Relaxed structures from a DFT study of these cases, among others:
- the reaction Al(C2H5)2* + F* + C2H6(g) → Al(C2H5)3* + HF(g) at a top Al atom (originally bonded to 3 F and 3 O) on fluorinated α-Al2O3(0001), with 10.2 F per nm²
- the reaction Al(C2H5)3* → Al vacancy + Al(C2H5)3(g) at a top Al atom (originally bonded to 3 F and 3 O) on fluorinated α-Al2O3(0001), with 10.2 F per nm²
- the reaction Al* + 3 F* → Al vacancy + AlF3(g) at a top Al atom (originally bonded to 3 F and 3 O) on fluorinated α-Al2O3(0001), with 10.2 F per nm²
- the reaction Al* + 3 F* + 3 C2H6(g) → Al vacancy + Al(C2H5)3(g) + 3 HF(g) at a top Al atom (originally bonded to 3 F and 3 O) on fluorinated α-Al2O3(0001), with 10.2 F per nm²
- gaseous Al(C2H5)3
- the reaction Al(C2H5)2* + F* + Zn(C2H5)2(g) → Al(C2H5)3* + ZnF(C2H5)(g) at a top Al atom (originally bonded to 3 F and 3 O) on fluorinated α-Al2O3(0001), with 10.2 F per nm²
- the reaction Al* + 3 F* + 3 Zn(C2H5)2(g) → Al vacancy + Al(C2H5)3(g) + 3 ZnF(C2H5)(g) at a top Al atom (originally bonded to 3 F and 3 O) on fluorinated α-Al2O3(0001), with 10.2 F per nm²
- a top Al atom (originally bonded to 3 F and 3 O) carrying 2 C2H5 (the surface has 2 F fewer) on fluorinated α-Al2O3(0001), with 10.2 F per nm²

They can include metastable forms and reference structures, such as a clean host or a free molecule. Learned potentials proposed many of the starting structures, and made any amorphous part.

A slab (Al56C6F25H15O70), relaxed in r2SCAN+rVV10 with the first 42 atoms held:
172
Lattice="12.5758 0 0 -6.2879 10.891 0 0 0 30" pbc="T T F"
F 8.126 1.446 6.001
F 3.639 3.002 6.001
F -0.848 4.56 6
F 7.23 6.113 6.001
F 2.74 7.672 6
F -1.755 9.225 6
F 6.331 10.783 6
Al 0.031 0.167 7.603
Al 8.114 1.724 7.604
Al 3.624 3.28 7.603
Al -0.867 4.836 7.604
Al 7.217 6.391 7.604
Al 2.726 7.947 7.604
Al -1.766 9.503 7.603
F 8.436 0.029 8.319
F 3.944 1.584 8.319
F -0.547 3.14 8.318
F 7.538 4.697 8.318
F 3.046 6.253 8.318
F -1.445 7.808 8.318
F 6.639 9.364 8.318
O 11.106 0.622 8.385
O 1.325 1.072 8.357
O 6.614 2.178 8.385
O 9.409 2.628 8.357
O 2.123 3.734 8.385
O 4.918 4.184 8.357
O -2.368 5.29 8.385
O 0.427 5.74 8.357
O 5.716 6.846 8.385
O -4.065 7.295 8.357
O 1.225 8.402 8.385
O 4.02 8.852 8.357
O -3.267 9.957 8.384
O -0.472 10.407 8.357
Al 5.508 1.033 9.221
Al 1.017 2.589 9.221
Al 9.102 4.145 9.221
Al 4.61 5.701 9.221
Al 0.118 7.257 9.221
Al -4.372 8.813 9.221
Al 3.712 10.369 9.221
Al 2.664 0.475 9.55
Al 10.752 2.027 9.545
Al 6.25 3.583 9.548
Al 1.766 5.131 9.541
Al -2.732 6.689 9.536
Al 5.362 8.252 9.538
Al 0.868 9.812 9.534
O 4.302 0.108 10.482
O 6.815 0.531 10.494
O 9.612 0.899 10.465
O -0.194 1.668 10.467
O 2.33 2.083 10.49
O 5.127 2.456 10.489
O 7.869 3.227 10.467
O 10.406 3.639 10.473
O 0.629 4.011 10.472
O 3.387 4.784 10.465
O 5.914 5.202 10.479
O 8.709 5.569 10.467
O -1.101 6.325 10.468
O 1.422 6.742 10.475
O 4.222 7.126 10.462
O 6.986 7.893 10.461
O -3.064 8.299 10.48
O -0.273 8.688 10.474
O 2.49 9.446 10.468
O 5.021 9.862 10.486
O -4.757 10.235 10.467
Al 0.022 0.02 11.308
Al 8.104 1.582 11.292
Al 3.602 3.131 11.323
Al -0.889 4.645 11.295
Al 7.192 6.237 11.294
Al 2.718 7.778 11.273
Al -1.799 9.344 11.284
Al 0.883 2.579 11.848
Al 8.948 4.164 11.824
Al 4.484 5.699 11.821
Al -0.031 7.216 11.783
Al -4.505 8.82 11.814
Al 3.616 10.384 11.812
Al 5.385 1.062 11.857
O 8.34 0.162 12.62
O 11.189 0.518 12.608
O 9.2 2.528 12.605
O 2.182 3.622 12.637
O 4.694 4.067 12.631
O -2.316 5.193 12.622
O 5.757 6.761 12.623
O 8.29 7.163 12.633
O -1.507 7.927 12.649
O 1.281 8.228 12.568
O 3.789 8.714 12.639
O 6.574 9.478 12.647
O -3.192 9.85 12.61
O 1.127 0.925 12.666
O 3.877 1.692 12.678
O 6.684 2.032 12.722
O -0.636 3.239 12.672
O 7.433 4.819 12.654
O 0.212 5.602 12.659
O 2.969 6.368 12.661
O -0.647 10.307 12.731
Al 0.997 9.814 13.327
Al -2.679 6.79 13.549
Al 2.754 0.588 13.638
Al 1.843 5.222 13.575
Al 5.432 8.373 13.58
Al 10.772 2.076 13.714
Al 6.273 3.676 13.668
Al 12.463 0.017 13.896
Al 8.131 1.689 13.895
Al 3.529 3.12 13.94
Al -1.001 4.66 13.869
Al 7.065 6.241 13.878
Al 2.615 7.796 13.883
Al -1.936 9.356 13.89
O 2.188 9.365 14.647
O 9.555 1.093 14.748
O -3.011 8.167 14.726
O 5.038 9.768 14.707
O -0.37 1.526 14.792
O 2.375 2.004 14.756
F 5.07 2.767 14.755
O 7.697 3.174 14.751
O 10.489 3.588 14.772
F 0.576 4.164 14.784
O 3.155 4.669 14.763
O 5.962 5.159 14.76
F 8.657 5.714 14.779
O -1.311 6.193 14.758
O 1.478 6.689 14.773
F 4.122 7.266 14.834
O 6.768 7.762 14.75
F -0.337 8.826 14.757
F -4.878 10.335 14.835
O -2.331 10.759 14.845
H 6.591 0.905 15.032
Al -0.055 7.184 15.367
Al 3.51 10.363 15.395
Al 0.89 2.468 15.53
Al 8.987 4.029 15.534
Al 4.453 5.554 15.526
Al -4.513 8.659 15.491
C 6.648 0.547 16.101
H 0.958 10.529 16.131
Al 4.725 0.062 16.513
H -1.183 7.223 16.893
H 8.272 1.764 17
H 0.482 8.181 16.952
F 3.391 10.195 17.032
C 7.203 1.551 17.103
H 6.651 2.491 17.097
F 0.762 2.892 17.106
F 9.003 4.432 17.121
F 4.375 5.788 17.141
F -4.497 8.857 17.116
H 3.722 2.325 17.194
C -0.525 7.967 17.412
H 2.603 1.022 17.471
C 3.658 1.306 17.6
C -1.331 9.255 17.633
H -2.308 8.944 18.013
H 7.094 1.119 18.102
H -0.241 7.414 18.312
H -0.846 9.746 18.489
C 3.953 1.35 19.105
H 4.981 1.661 19.31
H 3.814 0.37 19.569
H 3.298 2.047 19.634

A slab (Al56C6F25H15O70), relaxed in r2SCAN+rVV10 with the first 42 atoms held:
172
Lattice="12.5758 0 0 -6.2879 10.891 0 0 0 30" pbc="T T F"
F 8.126 1.446 6.001
F 3.639 3.002 6.001
F -0.848 4.56 6
F 7.23 6.113 6.001
F 2.74 7.672 6
F -1.755 9.225 6
F 6.331 10.783 6
Al 0.031 0.167 7.603
Al 8.114 1.724 7.604
Al 3.624 3.28 7.603
Al -0.867 4.836 7.604
Al 7.217 6.391 7.604
Al 2.726 7.947 7.604
Al -1.766 9.503 7.603
F 8.436 0.029 8.319
F 3.944 1.584 8.319
F -0.547 3.14 8.318
F 7.538 4.697 8.318
F 3.046 6.253 8.318
F -1.445 7.808 8.318
F 6.639 9.364 8.318
O 11.106 0.622 8.385
O 1.325 1.072 8.357
O 6.614 2.178 8.385
O 9.409 2.628 8.357
O 2.123 3.734 8.385
O 4.918 4.184 8.357
O -2.368 5.29 8.385
O 0.427 5.74 8.357
O 5.716 6.846 8.385
O -4.065 7.295 8.357
O 1.225 8.402 8.385
O 4.02 8.852 8.357
O -3.267 9.957 8.384
O -0.472 10.407 8.357
Al 5.508 1.033 9.221
Al 1.017 2.589 9.221
Al 9.102 4.145 9.221
Al 4.61 5.701 9.221
Al 0.118 7.257 9.221
Al -4.372 8.813 9.221
Al 3.712 10.369 9.221
Al 2.664 0.475 9.549
Al 10.752 2.027 9.546
Al 6.25 3.583 9.548
Al 1.765 5.131 9.541
Al -2.731 6.689 9.537
Al 5.363 8.252 9.537
Al 0.869 9.812 9.532
O 4.302 0.11 10.478
O 6.815 0.531 10.493
O 9.611 0.901 10.466
O -0.194 1.67 10.468
O 2.33 2.083 10.491
O 5.127 2.456 10.49
O 7.869 3.227 10.468
O 10.406 3.641 10.478
O 0.629 4.012 10.476
O 3.388 4.782 10.465
O 5.915 5.201 10.479
O 8.711 5.568 10.469
O -1.1 6.322 10.47
O 1.422 6.739 10.474
O 4.224 7.126 10.459
O 6.985 7.894 10.46
O -3.065 8.299 10.478
O -0.273 8.687 10.471
O 2.49 9.448 10.466
O 5.021 9.864 10.485
O -4.758 10.236 10.467
Al 0.023 0.02 11.306
Al 8.103 1.582 11.291
Al 3.602 3.129 11.325
Al -0.887 4.644 11.304
Al 7.191 6.238 11.294
Al 2.718 7.778 11.267
Al -1.799 9.345 11.279
Al 8.95 4.166 11.827
Al 4.486 5.696 11.819
Al -0.031 7.215 11.783
Al -4.505 8.82 11.813
Al 3.615 10.385 11.811
Al 5.384 1.062 11.855
Al 0.883 2.58 11.851
O 8.337 0.16 12.623
O 11.187 0.521 12.607
O 9.202 2.529 12.607
O 2.181 3.62 12.643
O 4.695 4.064 12.631
O -2.314 5.197 12.637
O 5.757 6.758 12.622
O 8.284 7.158 12.626
O -1.512 7.925 12.638
O 1.286 8.228 12.558
O 3.791 8.716 12.635
O 6.574 9.477 12.647
O -3.192 9.857 12.604
O 1.127 0.927 12.67
O 3.876 1.69 12.682
O 6.686 2.028 12.723
O -0.635 3.246 12.681
O 7.433 4.815 12.658
O 0.211 5.604 12.668
O 2.972 6.367 12.653
O -0.65 10.308 12.72
Al 0.99 9.807 13.324
Al -2.68 6.793 13.548
Al 2.76 0.584 13.649
Al 1.849 5.226 13.574
Al 5.43 8.371 13.577
Al 10.774 2.084 13.716
Al 6.274 3.672 13.67
Al 12.461 0.02 13.891
Al 8.135 1.687 13.889
Al 3.532 3.118 13.942
Al -0.997 4.677 13.891
Al 7.064 6.238 13.878
Al 2.62 7.795 13.872
Al -1.938 9.353 13.878
O 2.189 9.362 14.642
O -3.042 8.172 14.686
F -0.323 8.815 14.701
O 5.04 9.769 14.706
O 9.555 1.093 14.752
O -0.373 1.527 14.791
O 2.385 1.999 14.769
F 5.074 2.758 14.753
O 7.695 3.164 14.755
O 10.489 3.595 14.781
F 0.577 4.163 14.805
O 3.16 4.669 14.763
O 5.963 5.155 14.765
F 8.655 5.712 14.785
O -1.3 6.218 14.793
O 1.492 6.686 14.759
F 4.128 7.269 14.819
O 6.758 7.758 14.75
F -4.879 10.343 14.829
O -2.322 10.744 14.859
H 6.567 0.886 15.083
Al -0.022 7.196 15.394
Al 3.511 10.36 15.39
Al 0.891 2.461 15.53
Al 8.981 4.027 15.54
Al 4.454 5.558 15.529
Al -4.526 8.665 15.477
C 6.642 0.515 16.145
H 0.984 10.518 16.15
Al -1.545 10.828 16.551
H 0.807 8.454 16.704
H -2.116 8.251 16.81
H 3.661 2.999 16.936
H 8.284 1.702 17.039
F 3.374 10.169 17.025
C 7.207 1.531 17.132
H 6.693 2.488 17.075
F 0.778 2.826 17.121
F 8.977 4.403 17.133
F 4.364 5.853 17.135
F -4.466 8.884 17.097
H -0.131 6.958 17.325
C -0.034 8.091 17.345
C -1.362 8.878 17.289
H 2.604 0.748 17.628
C 3.661 0.992 17.814
C 3.818 2.515 17.905
H 7.058 1.146 18.145
H 4.814 2.802 18.245
H 0.479 8.152 18.307
H -1.722 8.934 18.32
H 3.098 2.968 18.591
H 3.844 0.568 18.811

A slab (Al56C6F25H15O70), relaxed in r2SCAN+rVV10 with the first 42 atoms held:
172
Lattice="12.5758 0 0 -6.2879 10.891 0 0 0 30" pbc="T T F"
F 8.126 1.446 6.001
F 3.639 3.002 6.001
F -0.848 4.56 6
F 7.23 6.113 6.001
F 2.74 7.672 6
F -1.755 9.225 6
F 6.331 10.783 6
Al 0.031 0.167 7.603
Al 8.114 1.724 7.604
Al 3.624 3.28 7.603
Al -0.867 4.836 7.604
Al 7.217 6.391 7.604
Al 2.726 7.947 7.604
Al -1.766 9.503 7.603
F 8.436 0.029 8.319
F 3.944 1.584 8.319
F -0.547 3.14 8.318
F 7.538 4.697 8.318
F 3.046 6.253 8.318
F -1.445 7.808 8.318
F 6.639 9.364 8.318
O 11.106 0.622 8.385
O 1.325 1.072 8.357
O 6.614 2.178 8.385
O 9.409 2.628 8.357
O 2.123 3.734 8.385
O 4.918 4.184 8.357
O -2.368 5.29 8.385
O 0.427 5.74 8.357
O 5.716 6.846 8.385
O -4.065 7.295 8.357
O 1.225 8.402 8.385
O 4.02 8.852 8.357
O -3.267 9.957 8.384
O -0.472 10.407 8.357
Al 5.508 1.033 9.221
Al 1.017 2.589 9.221
Al 9.102 4.145 9.221
Al 4.61 5.701 9.221
Al 0.118 7.257 9.221
Al -4.372 8.813 9.221
Al 3.712 10.369 9.221
Al 10.755 2.028 9.543
Al 6.249 3.584 9.547
Al 1.765 5.132 9.541
Al -2.731 6.69 9.537
Al 5.362 8.251 9.538
Al 0.867 9.81 9.535
Al 2.665 0.475 9.551
O 4.303 0.107 10.487
O 6.815 0.529 10.493
O 9.614 0.9 10.463
O -0.191 1.667 10.468
O 2.33 2.082 10.49
O 5.128 2.455 10.491
O 7.869 3.228 10.464
O 10.408 3.642 10.471
O 0.629 4.011 10.471
O 3.386 4.784 10.464
O 5.915 5.199 10.476
O 8.708 5.569 10.467
O -1.102 6.328 10.467
O 1.421 6.743 10.475
O 4.221 7.126 10.46
O 6.986 7.894 10.459
O -3.064 8.3 10.484
O -0.274 8.691 10.479
O 2.489 9.447 10.469
O 5.021 9.862 10.486
O -4.754 10.236 10.469
Al 0.025 0.017 11.309
Al 8.105 1.582 11.277
Al 3.602 3.13 11.325
Al -0.887 4.647 11.294
Al 7.187 6.237 11.291
Al 2.716 7.777 11.274
Al -1.801 9.345 11.299
Al 0.886 2.578 11.849
Al 8.95 4.17 11.819
Al 4.477 5.695 11.82
Al -0.034 7.22 11.785
Al -4.5 8.819 11.817
Al 3.62 10.385 11.81
Al 5.382 1.062 11.861
O 8.342 0.165 12.616
O 11.197 0.518 12.604
O 9.209 2.534 12.591
O 2.182 3.622 12.636
O 4.693 4.065 12.626
O -2.316 5.197 12.621
O 5.754 6.752 12.611
O 8.288 7.156 12.629
O 1.28 8.232 12.57
O 3.785 8.715 12.639
O 6.576 9.476 12.64
O -3.189 9.853 12.621
O 1.132 0.925 12.677
O 3.872 1.691 12.681
O 6.69 2.024 12.728
O -0.635 3.24 12.667
O 7.434 4.806 12.659
O 0.209 5.606 12.654
O 2.964 6.37 12.662
O -1.505 7.934 12.659
O -0.649 10.315 12.746
Al 0.996 9.817 13.322
Al 1.836 5.224 13.58
Al -2.68 6.796 13.55
Al 5.431 8.366 13.564
Al 2.755 0.593 13.652
Al 10.792 2.078 13.708
Al 6.27 3.663 13.675
Al 12.471 0.009 13.898
Al 8.162 1.704 13.859
Al 3.525 3.126 13.939
Al -1 4.668 13.868
Al 7.059 6.226 13.87
Al 2.609 7.803 13.889
Al -1.941 9.366 13.922
O 9.569 1.089 14.727
F 5.068 2.755 14.732
F 0.584 4.173 14.75
O 6.746 7.744 14.725
O -3.031 8.166 14.725
O 2.179 9.382 14.654
O 5.041 9.76 14.693
O -0.363 1.52 14.796
O 2.379 2.016 14.779
O 7.691 3.141 14.773
O 10.489 3.588 14.762
O 3.156 4.675 14.762
O 5.959 5.147 14.759
F 8.648 5.702 14.791
O -1.316 6.2 14.76
O 1.471 6.699 14.774
F 4.114 7.268 14.832
F -0.345 8.84 14.784
F -4.891 10.302 14.851
O -2.349 10.766 14.879
H 6.787 0.665 15.187
Al -0.061 7.191 15.376
Al 3.527 10.361 15.388
Al 8.987 4.02 15.531
Al 4.453 5.559 15.526
Al -4.545 8.618 15.496
Al 0.885 2.467 15.552
C 7.01 0.642 16.304
H 7.917 1.222 16.474
H 0.96 10.491 16.52
Al -2.058 10.859 16.724
H 5.659 2.194 16.934
H 0.483 8.244 16.94
H -0.98 7.015 17.01
F 3.458 10.19 17.027
H 1.708 0.672 17.137
C 5.799 1.121 17.065
F 0.645 3.047 17.066
F 8.991 4.338 17.136
F 4.367 5.795 17.14
F -4.618 8.62 17.129
C -0.478 7.927 17.431
C -1.518 9.05 17.598
C 2.626 0.551 17.738
H -2.461 8.548 17.831
H 3.192 2.675 17.858
H 6.035 0.984 18.13
H -0.088 7.498 18.359
H -3.948 10.659 18.448
C 2.918 1.844 18.515
H -1.241 9.536 18.546
H 2.066 2.179 19.11
H 3.761 1.702 19.196

A slab (Al56C6F25H15O70), relaxed in r2SCAN+rVV10 with the first 42 atoms held:
172
Lattice="12.5758 0 0 -6.2879 10.891 0 0 0 30" pbc="T T F"
F 8.126 1.446 6.001
F 3.639 3.002 6.001
F -0.848 4.56 6
F 7.23 6.113 6.001
F 2.74 7.672 6
F -1.755 9.225 6
F 6.331 10.783 6
Al 0.031 0.167 7.603
Al 8.114 1.724 7.604
Al 3.624 3.28 7.603
Al -0.867 4.836 7.604
Al 7.217 6.391 7.604
Al 2.726 7.947 7.604
Al -1.766 9.503 7.603
F 8.436 0.029 8.319
F 3.944 1.584 8.319
F -0.547 3.14 8.318
F 7.538 4.697 8.318
F 3.046 6.253 8.318
F -1.445 7.808 8.318
F 6.639 9.364 8.318
O 11.106 0.622 8.385
O 1.325 1.072 8.357
O 6.614 2.178 8.385
O 9.409 2.628 8.357
O 2.123 3.734 8.385
O 4.918 4.184 8.357
O -2.368 5.29 8.385
O 0.427 5.74 8.357
O 5.716 6.846 8.385
O -4.065 7.295 8.357
O 1.225 8.402 8.385
O 4.02 8.852 8.357
O -3.267 9.957 8.384
O -0.472 10.407 8.357
Al 5.508 1.033 9.221
Al 1.017 2.589 9.221
Al 9.102 4.145 9.221
Al 4.61 5.701 9.221
Al 0.118 7.257 9.221
Al -4.372 8.813 9.221
Al 3.712 10.369 9.221
Al 2.66 0.472 9.549
Al 10.755 2.027 9.541
Al 6.25 3.58 9.547
Al 1.766 5.134 9.54
Al -2.729 6.691 9.542
Al 5.364 8.255 9.537
Al 0.868 9.809 9.538
O 4.298 0.113 10.467
O 6.813 0.53 10.49
O 9.615 0.907 10.466
O -0.205 1.673 10.459
O 2.325 2.087 10.479
O 5.121 2.457 10.488
O 7.874 3.227 10.467
O 10.401 3.642 10.486
O 0.627 4.015 10.47
O 3.388 4.782 10.462
O 5.922 5.195 10.489
O 8.706 5.565 10.48
O -1.097 6.328 10.469
O 1.426 6.751 10.486
O 4.227 7.127 10.467
O 6.99 7.885 10.463
O -3.062 8.295 10.482
O -0.267 8.684 10.469
O 2.499 9.444 10.462
O 5.017 9.864 10.482
O -4.759 10.232 10.466
Al 0.016 0.019 11.322
Al 8.099 1.574 11.275
Al 3.591 3.117 11.316
Al -0.887 4.662 11.295
Al 7.195 6.243 11.297
Al 2.719 7.792 11.283
Al -1.788 9.352 11.28
Al 0.873 2.59 11.829
Al 8.964 4.154 11.824
Al 4.478 5.698 11.805
Al -0.002 7.239 11.801
Al -4.494 8.816 11.822
Al 3.616 10.375 11.803
Al 5.359 1.048 11.858
O 8.356 0.125 12.601
O 11.186 0.491 12.634
O 1.101 0.955 12.619
O 9.172 2.529 12.65
O 2.176 3.619 12.639
O 4.684 4.06 12.617
O -2.317 5.192 12.638
O 2.974 6.368 12.647
O 5.773 6.722 12.626
O -1.488 7.917 12.644
O 1.286 8.283 12.614
O 6.56 9.459 12.614
O -3.171 9.838 12.597
O 3.846 1.668 12.682
O 6.686 2.063 12.685
O -0.641 3.243 12.667
O 7.465 4.76 12.728
O 0.218 5.594 12.651
O 8.301 7.134 12.652
O 3.806 8.716 12.664
O -0.676 10.281 12.685
Al 0.948 9.878 13.489
Al 6.221 3.656 13.598
Al 1.852 5.223 13.576
Al -2.634 6.811 13.565
Al 5.462 8.355 13.569
Al 2.627 0.529 13.654
Al 10.791 2.062 13.671
Al 8.083 1.561 13.847
Al 3.519 3.085 13.924
Al -0.98 4.672 13.87
Al 7.081 6.228 13.897
Al 2.602 7.779 13.879
Al -1.891 9.337 13.862
Al 6.281 10.881 13.951
F 6.955 0.392 14.663
O 9.564 1.1 14.73
F 5.091 2.72 14.713
O 1.484 6.657 14.731
O 6.78 7.748 14.742
O -2.981 8.205 14.72
O -4.764 10.403 14.744
F -2.215 10.82 14.727
O -0.393 1.528 14.789
O 2.414 1.997 14.785
O 10.505 3.578 14.767
F 0.579 4.129 14.816
O 3.182 4.647 14.757
O 5.997 5.095 14.772
O -1.304 6.189 14.766
F 4.147 7.24 14.81
F -0.326 8.835 14.803
O 2.254 9.31 14.754
O 5.086 9.742 14.765
F 8.642 5.654 14.883
O 7.665 2.948 15.012
Al 3.554 10.372 15.218
Al -4.521 8.794 15.42
Al 0.903 2.416 15.521
Al 9.034 4.017 15.518
Al 4.47 5.553 15.492
Al -0.02 7.128 15.478
H 4.349 1.37 16.752
Al 7.366 2.34 16.785
H 10.297 0.628 16.925
F 0.788 2.697 17.138
F 4.448 5.87 17.105
F -0.014 7.389 17.098
F -4.499 8.719 17.075
H 3.24 9.839 17.106
H 1.113 10.771 17.089
C 9.53 0.018 17.434
H 5.241 3.691 17.36
C 8.112 0.621 17.472
C 8.854 4.078 17.494
H 8.534 6.251 17.484
C 5.722 2.779 17.718
H 9.937 4.179 17.678
H 7.056 5.331 17.723
C 4.701 1.627 17.751
C 8.121 5.359 17.956
H 5.123 0.718 18.188
H 8.644 3.265 18.208
H 3.823 1.89 18.345
H 3.683 10.768 18.422
H 7.83 0.705 18.53
H 6.018 3.026 18.749
H 8.22 5.499 19.033

A slab (Al56C6F25H15O70), relaxed in r2SCAN+rVV10 with the first 42 atoms held:
172
Lattice="12.5758 0 0 -6.2879 10.891 0 0 0 30" pbc="T T F"
F 8.126 1.446 6.001
F 3.639 3.002 6.001
F -0.848 4.56 6
F 7.23 6.113 6.001
F 2.74 7.672 6
F -1.755 9.225 6
F 6.331 10.783 6
Al 0.031 0.167 7.603
Al 8.114 1.724 7.604
Al 3.624 3.28 7.603
Al -0.867 4.836 7.604
Al 7.217 6.391 7.604
Al 2.726 7.947 7.604
Al -1.766 9.503 7.603
F 8.436 0.029 8.319
F 3.944 1.584 8.319
F -0.547 3.14 8.318
F 7.538 4.697 8.318
F 3.046 6.253 8.318
F -1.445 7.808 8.318
F 6.639 9.364 8.318
O 11.106 0.622 8.385
O 1.325 1.072 8.357
O 6.614 2.178 8.385
O 9.409 2.628 8.357
O 2.123 3.734 8.385
O 4.918 4.184 8.357
O -2.368 5.29 8.385
O 0.427 5.74 8.357
O 5.716 6.846 8.385
O -4.065 7.295 8.357
O 1.225 8.402 8.385
O 4.02 8.852 8.357
O -3.267 9.957 8.384
O -0.472 10.407 8.357
Al 5.508 1.033 9.221
Al 1.017 2.589 9.221
Al 9.102 4.145 9.221
Al 4.61 5.701 9.221
Al 0.118 7.257 9.221
Al -4.372 8.813 9.221
Al 3.712 10.369 9.221
Al 2.66 0.472 9.549
Al 10.755 2.027 9.541
Al 6.25 3.579 9.547
Al 1.766 5.134 9.54
Al -2.729 6.691 9.542
Al 5.364 8.255 9.537
Al 0.868 9.809 9.539
O 4.298 0.113 10.468
O 6.813 0.53 10.49
O 9.615 0.907 10.466
O -0.205 1.673 10.459
O 2.325 2.087 10.479
O 5.121 2.457 10.488
O 7.873 3.227 10.467
O 10.401 3.642 10.486
O 0.627 4.015 10.47
O 3.388 4.782 10.462
O 5.922 5.195 10.489
O 8.706 5.565 10.48
O -1.098 6.328 10.469
O 1.426 6.751 10.486
O 4.227 7.127 10.467
O 6.989 7.885 10.463
O -3.062 8.295 10.483
O -0.267 8.684 10.47
O 2.499 9.444 10.462
O 5.017 9.864 10.482
O -4.758 10.232 10.466
Al 0.016 0.019 11.322
Al 8.099 1.573 11.275
Al 3.591 3.117 11.316
Al -0.887 4.662 11.295
Al 7.195 6.243 11.297
Al 2.719 7.792 11.283
Al -1.789 9.352 11.281
Al 0.873 2.59 11.829
Al 8.964 4.154 11.825
Al 4.478 5.698 11.805
Al -0.002 7.239 11.802
Al -4.493 8.816 11.822
Al 3.616 10.375 11.803
Al 5.359 1.048 11.858
O 8.356 0.125 12.602
O 11.186 0.491 12.634
O 1.101 0.955 12.619
O 9.172 2.529 12.649
O 2.176 3.619 12.639
O 4.684 4.06 12.617
O -2.317 5.192 12.639
O 2.974 6.367 12.647
O 5.773 6.721 12.626
O -1.489 7.917 12.645
O 1.286 8.283 12.614
O 6.56 9.459 12.613
O -3.171 9.838 12.597
O 3.846 1.668 12.682
O 6.686 2.063 12.686
O -0.641 3.243 12.667
O 7.465 4.76 12.729
O 0.218 5.595 12.651
O 8.301 7.134 12.652
O 3.806 8.716 12.663
O -0.676 10.281 12.687
Al 0.948 9.878 13.49
Al 6.221 3.656 13.598
Al 1.851 5.222 13.576
Al -2.635 6.811 13.565
Al 5.462 8.355 13.568
Al 2.627 0.529 13.654
Al 10.791 2.062 13.671
Al 8.084 1.561 13.848
Al 3.519 3.085 13.924
Al -0.98 4.672 13.869
Al 7.081 6.228 13.897
Al 2.602 7.779 13.879
Al -1.891 9.337 13.863
Al 6.281 10.881 13.95
F 6.957 0.392 14.666
O 9.565 1.1 14.729
F 5.092 2.72 14.713
O 1.484 6.657 14.731
O 6.779 7.748 14.741
O -2.982 8.206 14.722
O -4.764 10.404 14.743
F -2.216 10.82 14.727
O -0.393 1.528 14.789
O 2.414 1.997 14.785
O 10.505 3.578 14.767
F 0.579 4.129 14.815
O 3.182 4.646 14.757
O 5.997 5.094 14.772
O -1.304 6.189 14.767
F 4.146 7.24 14.81
F -0.326 8.835 14.804
O 2.254 9.31 14.755
O 5.087 9.742 14.764
F 8.642 5.654 14.882
O 7.667 2.947 15.013
Al 3.555 10.371 15.217
Al -4.523 8.795 15.42
Al 0.904 2.416 15.521
Al 9.035 4.019 15.519
Al 4.47 5.553 15.492
Al -0.02 7.128 15.478
H 4.36 1.355 16.755
Al 7.372 2.334 16.785
H 10.308 0.621 16.919
F 0.787 2.698 17.137
F 4.449 5.865 17.106
F -0.015 7.389 17.098
F -4.513 8.725 17.076
H 3.244 9.835 17.102
H 1.12 10.769 17.122
C 9.543 0.012 17.432
H 5.246 3.681 17.353
C 8.127 0.623 17.483
C 8.855 4.082 17.494
H 8.527 6.254 17.483
C 5.727 2.771 17.718
H 9.938 4.188 17.68
H 7.052 5.328 17.715
C 4.708 1.618 17.754
C 8.116 5.36 17.953
H 5.131 0.712 18.196
H 8.646 3.268 18.208
H 3.828 1.882 18.344
H 3.705 10.758 18.416
H 7.862 0.725 18.543
H 6.02 3.024 18.748
H 8.21 5.5 19.03
